Relaxed structures from a DFT study of these cases:
- the reaction Hf(Me2amd)* + Cl* + H(Me2amd)(g) → Hf(Me2amd)2* + HCl(g) (Me2amd = N,N'-dimethylacetamidinate) at a top Hf atom (originally bonded to 4 O and 3 Cl) on chlorinated monoclinic HfO2(-111), with 9.2 Cl per nm²
- the reaction Hf(Me2amd)2* + 2 Cl* → Hf vacancy + HfCl2(Me2amd)2(g) (Me2amd = N,N'-dimethylacetamidinate) at a top Hf atom (originally bonded to 4 O and 3 Cl) on chlorinated monoclinic HfO2(-111), with 9.2 Cl per nm²
- the reaction Hf* + 4 Cl* → Hf vacancy + HfCl4(g) at a top Hf atom (originally bonded to 4 O and 3 Cl) on chlorinated monoclinic HfO2(-111), with 9.2 Cl per nm²
- the reaction Hf* + 4 Cl* + 2 H(Me2amd)(g) → Hf vacancy + HfCl2(Me2amd)2(g) + 2 HCl(g) (Me2amd = N,N'-dimethylacetamidinate) at a top Hf atom (originally bonded to 4 O and 3 Cl) on chlorinated monoclinic HfO2(-111), with 9.2 Cl per nm²
- a top Hf atom (originally bonded to 4 O and 3 Cl) carrying 1 Me2amd (the surface has 1 Cl fewer; Me2amd = N,N'-dimethylacetamidinate) on chlorinated monoclinic HfO2(-111), with 9.2 Cl per nm²
- a top Hf atom (originally bonded to 4 O and 3 Cl) carrying 2 Me2amd (the surface has 2 Cl fewer; Me2amd = N,N'-dimethylacetamidinate) on chlorinated monoclinic HfO2(-111), with 9.2 Cl per nm²

They can include metastable forms and reference structures, such as a clean host or a free molecule. Learned potentials proposed many of the starting structures, and made any amorphous part.

A slab (C8Cl22H18Hf36N4O60), relaxed in r2SCAN+rVV10 with the first 42 atoms held:
148
Lattice="11.8704 0 0 -4.9449 11.0328 0 0 0 30" pbc="T T F"
Cl 4.511 2.11 6
Cl -1.092 5.788 6.001
Cl 5.171 9.465 6
Cl -0.351 2.509 6.469
Cl 5.913 6.187 6.468
Cl 0.31 9.863 6.469
Cl 7.944 3.608 6.684
Cl 2.34 7.286 6.684
Cl -3.265 10.963 6.684
Cl 7.888 0.628 6.99
Cl 2.283 4.305 6.99
Cl -3.322 7.982 6.99
O 10.39 0.469 8.192
Hf 9.594 2.335 8.177
O 4.785 4.146 8.191
Hf 3.989 6.012 8.177
O -0.821 7.824 8.192
Hf -1.616 9.69 8.177
Hf 3.752 2.41 8.281
Hf -1.853 6.087 8.281
Hf 4.413 9.765 8.281
O 4.139 0.48 8.472
O -1.466 4.158 8.473
O 4.799 7.835 8.473
Hf 6.124 0.074 8.667
Hf 0.519 3.752 8.666
Hf 6.784 7.429 8.666
O 1.78 2.051 8.759
O 8.045 5.729 8.76
O 2.44 9.406 8.759
Hf 0.452 0.42 8.874
Hf 6.717 4.098 8.874
Hf 1.112 7.775 8.874
O 5.896 2.092 9.122
O 0.29 5.77 9.121
O 6.556 9.447 9.121
O -0.585 2.196 9.509
O 5.681 5.873 9.509
O 0.076 9.551 9.509
O 8.383 2.891 9.671
O 2.777 6.569 9.671
O -2.828 10.246 9.671
O 3.767 2.917 10.383
O -1.842 6.6 10.4
O 4.425 10.254 10.367
O 6.615 0.2 10.73
O 1.006 3.88 10.747
O 7.293 7.532 10.754
O 0.235 0.298 10.988
O 6.503 3.941 10.991
O 0.877 7.651 10.977
Hf 6.142 9.337 11.222
Hf 5.438 2.048 11.292
Hf -0.185 5.726 11.29
O 4.195 0.425 11.477
O -1.414 4.068 11.473
O 4.886 7.752 11.502
Hf -0.27 2.312 11.647
Hf 0.351 9.667 11.603
Hf 8.534 3.459 11.692
Hf 5.996 5.943 11.669
Hf 2.936 7.188 11.677
Hf -2.689 10.848 11.687
O 4.013 5.39 11.774
O -1.556 9.061 11.837
Hf 8.39 0.04 11.918
O 9.684 1.651 11.884
Hf 2.811 3.789 11.924
Hf -2.794 7.402 12.016
O 1.778 1.872 12.287
O 8.097 5.458 12.279
O 2.357 9.204 12.271
O 7.222 1.857 12.546
O 1.628 5.639 12.491
O -3.976 9.289 12.476
O 5.133 10.097 12.813
O 4.534 2.938 12.892
O -1.103 6.554 12.91
O 5.931 5.858 13.621
O -0.109 2.963 13.679
O 0.475 10.203 13.695
O 8.821 3.473 13.805
O 3.177 7.395 13.805
O -2.325 11.031 13.786
O 2.47 3.811 14.079
O 8.507 7.322 14.113
O 3.127 10.912 14.062
O 0.219 0.291 14.239
Hf 1.62 1.772 14.387
Hf 7.663 5.3 14.425
Hf 2.081 9.049 14.397
Hf 2.137 5.838 14.522
Hf 7.763 1.894 14.605
O 0.805 7.423 14.561
Hf -3.662 9.398 14.556
Hf 5.306 10.579 14.708
O 6.482 3.529 14.758
O -1.641 8.961 14.846
Hf 4.479 3.565 14.937
Hf -1.213 7.043 15.025
O 9.72 1.482 15.101
O -2.165 5.267 15.093
Hf -1.397 3.416 15.166
Hf -0.782 10.772 15.183
O 3.575 1.775 15.253
O 6.482 9.141 15.373
O 3.698 5.359 15.753
Cl 6.267 0.921 16.291
Cl 0.411 5.228 16.265
Cl 3.756 9.128 16.269
Cl 0.371 2.214 16.604
Cl 6.7 6.151 16.596
Cl 0.537 9.19 16.705
Cl -2.814 10.633 16.788
Cl 8.639 3.237 16.959
Cl -2.031 7.226 17.36
Cl 4.975 3.393 17.457
H 6.48 8.797 17.587
Hf 4.333 5.842 17.788
H 2.63 2.695 18.512
N 2.629 6.971 18.523
N 2.554 4.77 18.578
C 6.058 8.783 18.594
H 2.927 9.033 18.645
H 5.319 9.585 18.662
N 5.424 7.511 18.863
C 2.028 5.887 19.04
H 1.09 3.332 19.069
C 2.171 3.48 19.108
C 2.446 8.24 19.207
H 1.388 8.494 19.298
H 6.86 9.004 19.299
H 0.09 6.533 19.582
N 5.312 5.447 19.656
C 5.974 6.62 19.664
H 8.069 6.916 19.68
C 0.921 5.982 20.034
H 2.501 3.355 20.147
H 6.744 3.932 20.063
H 2.894 8.218 20.208
H 5.054 3.493 20.279
H 0.569 5.004 20.347
C 5.771 4.301 20.407
C 7.254 6.834 20.407
H 1.244 6.545 20.912
H 7.226 7.762 20.977
H 7.469 6.01 21.081
H 5.838 4.522 21.477

A slab (C8Cl22H18Hf36N4O60), relaxed in r2SCAN+rVV10 with the first 42 atoms held:
148
Lattice="11.8704 0 0 -4.9449 11.0328 0 0 0 30" pbc="T T F"
Cl 4.511 2.11 6
Cl -1.092 5.788 6.001
Cl 5.171 9.465 6
Cl -0.351 2.509 6.469
Cl 5.913 6.187 6.468
Cl 0.31 9.863 6.469
Cl 7.944 3.608 6.684
Cl 2.34 7.286 6.684
Cl -3.265 10.963 6.684
Cl 7.888 0.628 6.99
Cl 2.283 4.305 6.99
Cl -3.322 7.982 6.99
O 10.39 0.469 8.192
Hf 9.594 2.335 8.177
O 4.785 4.146 8.191
Hf 3.989 6.012 8.177
O -0.821 7.824 8.192
Hf -1.616 9.69 8.177
Hf 3.752 2.41 8.281
Hf -1.853 6.087 8.281
Hf 4.413 9.765 8.281
O 4.139 0.48 8.472
O -1.466 4.158 8.473
O 4.799 7.835 8.473
Hf 6.124 0.074 8.667
Hf 0.519 3.752 8.666
Hf 6.784 7.429 8.666
O 1.78 2.051 8.759
O 8.045 5.729 8.76
O 2.44 9.406 8.759
Hf 0.452 0.42 8.874
Hf 6.717 4.098 8.874
Hf 1.112 7.775 8.874
O 5.896 2.092 9.122
O 0.29 5.77 9.121
O 6.556 9.447 9.121
O -0.585 2.196 9.509
O 5.681 5.873 9.509
O 0.076 9.551 9.509
O 8.383 2.891 9.671
O 2.777 6.569 9.671
O -2.828 10.246 9.671
O 3.766 2.918 10.384
O -1.84 6.599 10.4
O 4.424 10.254 10.365
O 6.613 0.2 10.729
O 1.007 3.88 10.748
O 7.293 7.533 10.753
O 0.235 0.298 10.988
O 6.502 3.94 10.991
O 0.878 7.651 10.976
Hf 6.141 9.337 11.222
Hf 5.436 2.049 11.294
Hf -0.183 5.726 11.291
O 4.194 0.424 11.479
O -1.412 4.067 11.474
O 4.886 7.752 11.499
Hf -0.269 2.312 11.647
Hf 0.351 9.667 11.603
Hf 8.534 3.458 11.69
Hf 5.997 5.944 11.668
Hf 2.937 7.189 11.678
Hf -2.69 10.846 11.689
O 4.014 5.391 11.778
O -1.556 9.06 11.837
Hf 8.389 0.04 11.916
O 9.684 1.651 11.883
Hf 2.812 3.789 11.928
Hf -2.793 7.402 12.016
O 1.779 1.87 12.288
O 8.1 5.457 12.272
O 2.354 9.205 12.271
O 7.22 1.858 12.544
O 1.63 5.64 12.494
O -3.977 9.287 12.477
O 5.128 10.097 12.81
O 4.533 2.936 12.897
O -1.1 6.555 12.91
O 5.94 5.87 13.618
O -0.109 2.96 13.678
O 0.469 10.197 13.699
O 8.817 3.473 13.803
O 3.18 7.403 13.808
O -2.328 11.026 13.788
O 2.472 3.811 14.084
O 8.509 7.319 14.112
O 3.121 10.914 14.058
O 0.217 0.286 14.238
Hf 1.617 1.768 14.387
Hf 7.668 5.297 14.417
Hf 2.079 9.052 14.4
Hf 2.148 5.839 14.525
Hf 7.758 1.894 14.603
O 0.809 7.42 14.571
Hf -3.668 9.392 14.559
Hf 5.302 10.579 14.704
O 6.477 3.532 14.76
Hf 4.475 3.559 14.947
O -1.645 8.955 14.853
Hf -1.209 7.039 15.027
O 9.715 1.482 15.093
O -2.162 5.264 15.092
Hf -1.398 3.412 15.165
Hf -0.787 10.767 15.187
O 3.566 1.769 15.258
O 6.472 9.135 15.368
O 3.713 5.365 15.752
Cl 6.256 0.93 16.289
Cl 0.421 5.213 16.262
Cl 3.746 9.163 16.282
Cl 0.359 2.197 16.602
Cl 6.728 6.132 16.593
Cl 0.537 9.192 16.711
Cl -2.821 10.622 16.792
Cl 8.642 3.23 16.961
Cl -2.008 7.204 17.369
Cl 4.938 3.39 17.48
H 6.074 9.055 17.612
Hf 4.377 5.863 17.792
H 2.475 2.809 18.481
N 2.544 4.885 18.561
N 2.745 7.077 18.556
H 7.414 8.47 18.564
C 6.339 8.666 18.591
H 3.363 9.046 18.821
N 5.559 7.471 18.855
H 0.971 3.557 19.014
C 2.072 6.021 19.037
C 2.06 3.623 19.07
H 1.653 8.792 19.146
C 2.647 8.352 19.248
H 6.137 9.439 19.341
H 0.028 5.776 19.487
N 5.273 5.442 19.696
C 6.006 6.569 19.707
H 8.113 6.552 19.836
C 0.938 6.102 20.002
H 2.356 3.471 20.117
H 6.604 3.876 20.227
H 4.884 3.512 20.326
H 2.884 8.247 20.313
H 0.775 7.112 20.366
C 5.625 4.291 20.494
C 7.26 6.733 20.5
H 1.098 5.429 20.845
H 7.351 7.751 20.876
H 7.31 6.03 21.328
H 5.626 4.527 21.563

A slab (C8Cl22H18Hf36N4O60), relaxed in r2SCAN+rVV10 with the first 42 atoms held:
148
Lattice="11.8704 0 0 -4.9449 11.0328 0 0 0 30" pbc="T T F"
Cl 4.511 2.11 6
Cl -1.092 5.788 6.001
Cl 5.171 9.465 6
Cl -0.351 2.509 6.469
Cl 5.913 6.187 6.468
Cl 0.31 9.863 6.469
Cl 7.944 3.608 6.684
Cl 2.34 7.286 6.684
Cl -3.265 10.963 6.684
Cl 7.888 0.628 6.99
Cl 2.283 4.305 6.99
Cl -3.322 7.982 6.99
O 10.39 0.469 8.192
Hf 9.594 2.335 8.177
O 4.785 4.146 8.191
Hf 3.989 6.012 8.177
O -0.821 7.824 8.192
Hf -1.616 9.69 8.177
Hf 3.752 2.41 8.281
Hf -1.853 6.087 8.281
Hf 4.413 9.765 8.281
O 4.139 0.48 8.472
O -1.466 4.158 8.473
O 4.799 7.835 8.473
Hf 6.124 0.074 8.667
Hf 0.519 3.752 8.666
Hf 6.784 7.429 8.666
O 1.78 2.051 8.759
O 8.045 5.729 8.76
O 2.44 9.406 8.759
Hf 0.452 0.42 8.874
Hf 6.717 4.098 8.874
Hf 1.112 7.775 8.874
O 5.896 2.092 9.122
O 0.29 5.77 9.121
O 6.556 9.447 9.121
O -0.585 2.196 9.509
O 5.681 5.873 9.509
O 0.076 9.551 9.509
O 8.383 2.891 9.671
O 2.777 6.569 9.671
O -2.828 10.246 9.671
O 3.765 2.891 10.37
O -1.847 6.604 10.414
O 4.43 10.242 10.389
O 6.629 0.198 10.73
O 0.997 3.888 10.741
O 7.288 7.529 10.768
O 0.235 0.298 10.99
O 6.514 3.933 10.988
O 0.878 7.657 10.975
Hf 5.456 2.029 11.276
Hf -0.184 5.728 11.295
Hf 6.122 9.347 11.279
O 4.198 0.422 11.482
O -1.427 4.088 11.485
Hf -0.268 2.32 11.631
O 4.903 7.728 11.573
Hf 0.368 9.675 11.59
Hf 8.528 3.452 11.702
O 3.991 5.377 11.697
Hf 5.97 5.916 11.679
Hf 2.927 7.17 11.656
Hf -2.691 10.839 11.667
O 9.687 1.68 11.836
O -1.549 9.057 11.838
Hf 2.803 3.784 11.904
Hf 8.46 0.036 11.973
Hf -2.805 7.41 12.019
O 2.397 9.205 12.243
O 1.776 1.865 12.273
O 8.048 5.492 12.321
O 1.6 5.66 12.503
O -3.965 9.285 12.502
O 7.242 1.815 12.586
O 4.55 2.96 12.833
O -1.078 6.56 12.94
O 5.166 10.142 12.875
O -0.071 2.997 13.641
O 5.796 5.504 13.645
O 3.159 7.337 13.737
O 0.496 10.173 13.662
O -2.355 11.02 13.745
O 8.772 3.51 13.803
O 2.484 3.858 14.039
O 8.536 7.308 14.14
O 3.171 10.863 14.171
Hf 2.156 9.038 14.323
O 0.253 0.261 14.406
Hf 1.628 1.797 14.376
Hf 7.66 5.247 14.446
Hf 2.127 5.857 14.564
Hf -3.655 9.391 14.593
Hf 7.808 1.84 14.667
O 9.794 1.559 14.813
Hf 4.552 3.669 14.812
O 0.824 7.557 14.792
O 6.521 3.378 14.856
O -1.579 8.985 14.942
Hf -1.231 7.033 15.019
Hf 5.343 10.559 14.967
O 3.641 1.808 15.083
Hf -1.37 3.416 15.126
Hf -0.821 10.845 15.052
O -2.212 5.258 15.184
O 6.494 8.983 15.305
O 3.661 5.325 15.786
Cl 0.362 5.248 16.227
Cl 3.602 8.662 16.251
Cl 6.233 0.227 16.381
Cl 0.5 2.347 16.56
Cl 6.677 6.038 16.618
Cl -2.692 10.724 16.798
Cl 8.625 3.054 16.905
Cl 10.181 0.12 17.332
Cl 4.956 3.154 17.3
Cl -1.776 7.37 17.415
Hf 4.224 5.54 17.858
H 6.394 8.496 18.004
H 1.06 8.185 18.249
N 2.394 6.56 18.453
N 2.525 4.367 18.611
H 2.842 2.319 18.703
H 2.707 8.599 18.74
H 4.941 9.108 18.773
C 1.913 7.867 18.86
C 5.762 8.411 18.896
C 1.856 5.453 18.973
N 5.236 7.078 19.067
H 1.25 2.808 19.258
C 2.306 3.089 19.252
H -0.059 6.207 19.515
H 7.96 6.705 19.496
N 5.334 4.946 19.642
H 6.879 3.485 19.69
C 5.933 6.14 19.699
H 6.344 8.732 19.763
H 0.182 4.486 19.884
C 0.659 5.463 19.863
H 1.602 7.876 19.907
H 5.259 2.925 20.091
C 5.948 3.76 20.199
H 2.667 3.091 20.288
C 7.28 6.385 20.293
H 7.683 5.495 20.765
H 0.95 5.722 20.885
H 7.237 7.193 21.025
H 6.154 3.886 21.266

A slab (C8Cl22H18Hf36N4O60), relaxed in r2SCAN+rVV10 with the first 42 atoms held:
148
Lattice="11.8704 0 0 -4.9449 11.0328 0 0 0 30" pbc="T T F"
Cl 4.511 2.11 6
Cl -1.092 5.788 6.001
Cl 5.171 9.465 6
Cl -0.351 2.509 6.469
Cl 5.913 6.187 6.468
Cl 0.31 9.863 6.469
Cl 7.944 3.608 6.684
Cl 2.34 7.286 6.684
Cl -3.265 10.963 6.684
Cl 7.888 0.628 6.99
Cl 2.283 4.305 6.99
Cl -3.322 7.982 6.99
O 10.39 0.469 8.192
Hf 9.594 2.335 8.177
O 4.785 4.146 8.191
Hf 3.989 6.012 8.177
O -0.821 7.824 8.192
Hf -1.616 9.69 8.177
Hf 3.752 2.41 8.281
Hf -1.853 6.087 8.281
Hf 4.413 9.765 8.281
O 4.139 0.48 8.472
O -1.466 4.158 8.473
O 4.799 7.835 8.473
Hf 6.124 0.074 8.667
Hf 0.519 3.752 8.666
Hf 6.784 7.429 8.666
O 1.78 2.051 8.759
O 8.045 5.729 8.76
O 2.44 9.406 8.759
Hf 0.452 0.42 8.874
Hf 6.717 4.098 8.874
Hf 1.112 7.775 8.874
O 5.896 2.092 9.122
O 0.29 5.77 9.121
O 6.556 9.447 9.121
O -0.585 2.196 9.509
O 5.681 5.873 9.509
O 0.076 9.551 9.509
O 8.383 2.891 9.671
O 2.777 6.569 9.671
O -2.828 10.246 9.671
O 3.74 2.922 10.412
O -1.812 6.584 10.366
O 4.429 10.27 10.362
O 6.584 0.21 10.734
O 7.287 7.553 10.73
O 1.036 3.866 10.765
O 0.221 0.286 10.99
O 6.487 3.95 10.986
O 0.883 7.643 10.981
Hf -0.102 5.693 11.237
Hf 5.396 2.061 11.283
Hf 6.105 9.351 11.251
O 4.865 7.764 11.449
O 4.174 0.401 11.508
O -1.374 4.074 11.485
Hf 0.345 9.662 11.625
Hf -0.272 2.305 11.661
Hf 8.547 3.496 11.67
Hf 5.992 5.956 11.667
Hf 2.935 7.19 11.713
Hf -2.705 10.818 11.689
O 4.036 5.382 11.84
Hf 8.369 0.073 11.871
O 9.674 1.666 11.88
Hf -2.839 7.377 11.915
O -1.568 9.03 11.864
Hf 2.822 3.769 12.038
O 8.153 5.452 12.199
O 1.753 1.799 12.333
O 2.344 9.237 12.26
O 7.212 1.937 12.478
O 1.652 5.625 12.548
O -4.02 9.276 12.504
O -1.058 6.549 12.811
O 4.516 2.869 12.927
O 5.098 10.132 12.869
O 6.187 6.254 13.565
O -0.207 2.78 13.721
O 8.833 3.511 13.836
O 3.215 7.472 13.783
O 0.429 10.175 13.755
O -2.411 10.863 13.829
O -3.227 7.34 14.024
O 3.049 11.031 13.95
O 2.345 3.691 14.171
Hf 1.533 1.677 14.437
Hf 2.147 9.067 14.425
Hf 7.677 1.979 14.48
Hf 7.675 5.375 14.481
O 0.852 7.487 14.548
O 0.124 0.081 14.555
Hf 2.305 5.82 14.616
Hf -3.614 9.317 14.573
Hf -1.104 6.976 14.718
O 6.488 3.638 14.768
Hf 5.053 10.643 14.79
O 4.116 5.301 14.996
Hf 4.462 3.429 15.057
O -2.128 5.312 15.107
O -1.66 8.85 15.12
O 9.552 1.522 15.239
O 3.44 1.589 15.243
Hf -0.817 10.721 15.239
Hf -1.409 3.421 15.261
Cl 6.156 8.547 15.613
O 3.526 9.62 15.908
Cl 0.32 5.267 16.214
Cl 6.158 1.137 16.256
Cl 0.496 2.286 16.634
Cl 7.303 6 16.766
Cl 0.596 9.276 16.859
Cl -2.896 10.47 16.915
Cl 2.829 6.862 17.006
Cl 9.216 3.427 17.372
Cl 4.197 3.511 17.482
Hf 3.385 9.166 17.903
H 10.13 1.25 18.215
N 5.278 10.207 18.342
H 4.936 5.971 18.579
N 5.019 8.047 18.72
C 10.602 0.488 18.828
H -0.191 0.648 18.764
H 7.911 1.603 18.751
C 5.772 9.112 18.941
H 6.231 1.393 19.219
N 2.472 10.663 19.197
C 5.271 6.737 19.277
H 7.712 8.368 19.297
C 7.252 1.053 19.417
H 0.177 7.441 19.399
H 1.651 6.483 19.527
H 6.332 6.573 19.466
N 1.998 8.523 19.503
C 7.017 9.072 19.763
C 1.675 9.775 19.799
H -4.375 10.044 19.829
H 10.281 0.647 19.865
C 1.168 7.397 19.867
H -0.274 10.573 19.971
H 4.72 6.612 20.217
H 7.516 1.33 20.444
C 0.506 10.18 20.632
H 6.799 8.7 20.766
H 1.035 7.325 20.951
H 0.097 9.343 21.191
H 0.778 10.983 21.316

A slab (C8Cl22H18Hf36N4O60), relaxed in r2SCAN+rVV10 with the first 42 atoms held:
148
Lattice="11.8704 0 0 -4.9449 11.0328 0 0 0 30" pbc="T T F"
Cl 4.511 2.11 6
Cl -1.092 5.788 6.001
Cl 5.171 9.465 6
Cl -0.351 2.509 6.469
Cl 5.913 6.187 6.468
Cl 0.31 9.863 6.469
Cl 7.944 3.608 6.684
Cl 2.34 7.286 6.684
Cl -3.265 10.963 6.684
Cl 7.888 0.628 6.99
Cl 2.283 4.305 6.99
Cl -3.322 7.982 6.99
O 10.39 0.469 8.192
Hf 9.594 2.335 8.177
O 4.785 4.146 8.191
Hf 3.989 6.012 8.177
O -0.821 7.824 8.192
Hf -1.616 9.69 8.177
Hf 3.752 2.41 8.281
Hf -1.853 6.087 8.281
Hf 4.413 9.765 8.281
O 4.139 0.48 8.472
O -1.466 4.158 8.473
O 4.799 7.835 8.473
Hf 6.124 0.074 8.667
Hf 0.519 3.752 8.666
Hf 6.784 7.429 8.666
O 1.78 2.051 8.759
O 8.045 5.729 8.76
O 2.44 9.406 8.759
Hf 0.452 0.42 8.874
Hf 6.717 4.098 8.874
Hf 1.112 7.775 8.874
O 5.896 2.092 9.122
O 0.29 5.77 9.121
O 6.556 9.447 9.121
O -0.585 2.196 9.509
O 5.681 5.873 9.509
O 0.076 9.551 9.509
O 8.383 2.891 9.671
O 2.777 6.569 9.671
O -2.828 10.246 9.671
O 3.765 2.896 10.363
O -1.875 6.587 10.42
O 4.45 10.275 10.405
O 6.627 0.186 10.733
O 0.997 3.87 10.733
O 7.279 7.544 10.765
O 0.232 0.269 10.995
O 6.489 3.965 10.963
O 0.883 7.648 10.994
Hf 5.471 1.998 11.229
Hf -0.2 5.713 11.286
Hf 6.101 9.373 11.312
O 4.217 0.401 11.518
O -1.423 4.082 11.506
O 4.857 7.758 11.457
Hf -0.27 2.284 11.593
Hf 5.985 5.962 11.557
Hf 8.504 3.489 11.729
Hf 2.914 7.194 11.718
Hf 0.396 9.642 11.651
Hf -2.671 10.806 11.68
O 4.032 5.375 11.781
O -1.554 9.032 11.823
O 9.678 1.69 11.875
Hf 2.79 3.775 11.907
Hf 8.409 0.076 11.967
Hf -2.798 7.397 12.054
O 1.786 1.815 12.272
O 2.448 9.209 12.277
O 7.926 5.507 12.378
O 7.226 1.94 12.477
O 1.592 5.609 12.482
O -3.959 9.26 12.57
O 4.538 2.906 12.794
O -1.111 6.535 12.927
O 5.163 10.151 12.955
O -0.115 2.789 13.579
O 0.505 9.99 13.674
O 8.803 3.575 13.843
O 3.054 7.314 13.812
O -2.338 10.993 13.792
O 2.538 3.743 14.022
Cl 5.645 6.427 13.989
O 8.037 0.017 14.057
O -3.257 7.287 14.217
Hf 1.523 1.694 14.4
Hf 1.93 5.726 14.541
Hf 2.205 9.047 14.498
O 0.217 0.139 14.592
Hf 7.592 1.955 14.668
Hf 4.538 3.127 14.749
Hf 7.806 5.332 14.661
Hf -3.48 9.357 14.657
O 5.616 1.349 14.807
O 6.486 3.726 14.802
O -1.508 8.923 14.905
Hf -1.26 3.527 15.022
O 0.118 5.115 14.984
O 0.915 7.492 15.039
Hf 5.113 10.74 14.973
Hf -1.101 6.92 15.081
Hf -0.717 10.876 15.111
O 9.665 1.677 15.165
O 3.279 1.722 15.462
O -2.263 5.202 15.508
Cl 6.42 8.648 15.888
O 3.64 9.529 15.925
Cl 3.671 5.065 16.301
Cl 0.506 2.668 16.597
Cl 0.856 9.872 16.753
Cl -2.705 10.504 16.867
Cl 7.092 5.665 16.959
Cl 7.482 1.662 17.168
Cl 10.524 0.168 17.474
Cl -1.466 7.218 17.459
H 0.94 7.253 17.846
Hf 3.45 9.897 18.036
H 1.938 5.855 18.219
N 2.918 7.732 18.239
C 1.756 6.905 18.469
N 4.891 8.533 18.788
C 4.064 7.485 18.852
H 6.811 7.673 18.911
H 5.33 5.816 19.127
H 6.736 9.424 19.085
C 6.228 8.496 19.336
H 0.196 8.957 19.302
H 9.315 2.253 19.543
H 3.63 5.49 19.523
H 1.414 6.943 19.511
H -0.173 10.66 19.504
C 4.422 6.23 19.571
N 1.89 10.137 19.579
N 8.715 0.236 19.774
C 0.493 9.855 19.838
H 10.576 1.119 20.023
C 7.445 0.153 20.137
C 9.525 1.368 20.157
H 6.214 8.393 20.427
H 6.896 2.156 20.567
H 4.644 6.454 20.618
H 0.315 9.681 20.904
C 6.774 1.165 21.009
H 5.716 0.958 21.135
H 9.371 1.633 21.206
H 7.25 1.191 21.992

A slab (C8Cl22H18Hf36N4O60), relaxed in r2SCAN+rVV10 with the first 42 atoms held:
148
Lattice="11.8704 0 0 -4.9449 11.0328 0 0 0 30" pbc="T T F"
Cl 4.511 2.11 6
Cl -1.092 5.788 6.001
Cl 5.171 9.465 6
Cl -0.351 2.509 6.469
Cl 5.913 6.187 6.468
Cl 0.31 9.863 6.469
Cl 7.944 3.608 6.684
Cl 2.34 7.286 6.684
Cl -3.265 10.963 6.684
Cl 7.888 0.628 6.99
Cl 2.283 4.305 6.99
Cl -3.322 7.982 6.99
O 10.39 0.469 8.192
Hf 9.594 2.335 8.177
O 4.785 4.146 8.191
Hf 3.989 6.012 8.177
O -0.821 7.824 8.192
Hf -1.616 9.69 8.177
Hf 3.752 2.41 8.281
Hf -1.853 6.087 8.281
Hf 4.413 9.765 8.281
O 4.139 0.48 8.472
O -1.466 4.158 8.473
O 4.799 7.835 8.473
Hf 6.124 0.074 8.667
Hf 0.519 3.752 8.666
Hf 6.784 7.429 8.666
O 1.78 2.051 8.759
O 8.045 5.729 8.76
O 2.44 9.406 8.759
Hf 0.452 0.42 8.874
Hf 6.717 4.098 8.874
Hf 1.112 7.775 8.874
O 5.896 2.092 9.122
O 0.29 5.77 9.121
O 6.556 9.447 9.121
O -0.585 2.196 9.509
O 5.681 5.873 9.509
O 0.076 9.551 9.509
O 8.383 2.891 9.671
O 2.777 6.569 9.671
O -2.828 10.246 9.671
O 3.765 2.925 10.353
O -1.876 6.587 10.43
O 4.45 10.289 10.385
O 6.62 0.189 10.728
O 0.992 3.862 10.726
O 7.29 7.542 10.765
O 0.235 0.272 10.995
O 6.497 3.989 10.964
O 0.882 7.647 10.999
Hf 5.466 2.007 11.228
Hf -0.192 5.706 11.277
Hf 6.108 9.374 11.281
O 4.847 7.764 11.402
O 4.211 0.405 11.492
O -1.415 4.086 11.523
Hf -0.273 2.29 11.614
Hf 5.976 5.976 11.57
Hf 8.506 3.483 11.726
Hf 2.913 7.198 11.717
Hf 0.4 9.649 11.651
Hf -2.672 10.809 11.686
O 4.056 5.379 11.849
O -1.549 9.03 11.823
Hf 8.387 0.1 11.939
O 9.676 1.695 11.862
Hf 2.786 3.775 11.905
Hf -2.796 7.422 12.048
O 1.784 1.822 12.271
O 2.467 9.214 12.266
O 7.222 1.973 12.442
O 7.944 5.506 12.407
O 1.573 5.573 12.47
O -3.954 9.258 12.571
O 4.509 2.888 12.782
O -1.095 6.542 12.947
O 5.161 10.178 12.889
O -0.156 2.744 13.632
O 0.502 10.021 13.647
O 3.021 7.248 13.765
O -2.299 10.965 13.792
O 8.858 3.535 13.873
O 8.035 0.097 14.017
O 2.531 3.733 14.026
Cl 5.791 6.764 13.982
O -3.209 7.325 14.231
Hf 1.548 1.669 14.393
O 0.246 0.11 14.533
Hf 1.917 5.702 14.538
Hf 2.244 9.03 14.481
O 6.458 3.864 14.635
Hf 7.835 5.363 14.585
Hf 7.605 1.993 14.703
Hf 4.541 3.158 14.732
Hf -3.434 9.38 14.687
O 5.651 1.412 14.787
Hf 5.097 10.681 14.843
Hf -1.079 6.903 15.031
O -1.463 8.912 14.985
Hf -1.265 3.476 15.126
O 0.112 5.066 15.054
O 0.917 7.464 15.056
Hf -0.635 10.888 15.131
O 9.67 1.591 15.354
O 3.322 1.723 15.427
O -2.276 5.219 15.517
O 3.852 9.307 15.538
Cl 3.697 5.137 16.271
Cl 6.541 9.014 16.266
Cl 0.589 2.497 16.6
Cl 1.07 10.018 16.701
Cl 7.093 5.936 16.921
Cl -2.59 10.571 16.852
Cl 7.356 2.314 17.103
H 9.903 3.071 17.535
Cl -1.356 7.178 17.603
H -0.903 4.51 17.819
C -1.59 3.801 18.283
H 4.736 7.856 18.38
N 9.204 4.523 18.861
H -1.003 3.207 18.993
H 4.967 6.286 19.14
Hf 8.438 6.55 19.209
H 6.705 10.858 19.192
C 5.131 7.355 19.272
N 6.547 7.583 19.437
N -3.459 8.751 19.377
H -1.607 9.677 19.422
C 7.096 8.795 19.542
H 9.028 1.955 19.638
H 5.268 9.912 19.647
C 8.301 3.974 19.668
H -2.957 10.786 19.674
C 6.333 10.049 19.824
C -2.586 9.78 19.888
N 7.357 4.849 20.007
H 4.552 7.683 20.142
C 8.375 2.593 20.227
H 7.384 2.143 20.264
H 5.696 3.784 20.757
H 6.478 10.348 20.865
H -2.455 9.675 20.971
C 6.402 4.568 21.051
H 8.758 2.646 21.251
H 5.833 5.473 21.258
Cl -2.244 6.663 21.28
H 6.889 4.261 21.984
